Relaxed crystal structures

Hg2OCl (C2/c), relaxed in HSE06:
{"group": "C2/c", "cell": {"a": 12.156, "b": 5.983, "c": 9.638, "beta": 105.86}, "sites": [["Hg", "4c", 0.25, 0.25, 0], ["Hg", "4e", 0, 0.5921, 0.25], ["Hg", "8f", 0.0496, 0.1905, 0.3957], ["O", "8f", 0.0812, 0.1765, 0.9368], ["Cl", "8f", 0.1886, 0.2946, 0.6395]]}

BaSrHg2O4 (R-3m), relaxed in HSE06:
{"group": "R-3m", "cell": {"a": 3.988, "c": 38.511}, "sites": [["Sr", "3a", 0, 0, 0], ["Ba", "3b", 0, 0, 0.5], ["Hg", "6c", 0, 0, 0.2524], ["O", "6c", 0, 0, 0.2016], ["O", "6c", 0, 0, 0.3032]]}

BaHgO2 (P63/mmc), relaxed in HSE06:
{"group": "P6_3/mmc", "cell": {"a": 4.134, "c": 12.929}, "sites": [["Ba", "2a", 0, 0, 0], ["Hg", "2c", "1/3", "2/3", 0.25], ["O", "4f", "1/3", "2/3", 0.0988]]}

Hg2SiO4 (P42/n), relaxed in HSE06:
{"group": "P4_2/n", "origin": 1, "cell": {"a": 7.996, "c": 4.681}, "sites": [["Si", "2a", 0, 0, 0], ["Hg", "4c", 0.25, 0.25, 0.25], ["O", "8g", 0.1729, 0.0185, 0.1846]]}

Hg2SiO4 (I41/a), relaxed in HSE06:
{"group": "I4_1/a", "origin": 1, "cell": {"a": 10.724, "c": 4.477}, "sites": [["Si", "4a", 0, 0, 0], ["Hg", "8d", 0, 0.25, 0.625], ["O", "16f", 0.0801, 0.1007, 0.8043]]}

Hg2SiO4 (I-42d), relaxed in HSE06:
{"group": "I-42d", "cell": {"a": 10.587, "c": 4.384}, "sites": [["Si", "4a", 0, 0, 0], ["Hg", "8d", 0.4183, 0.25, 0.125], ["O", "16e", 0.1023, 0.0794, 0.7991]]}
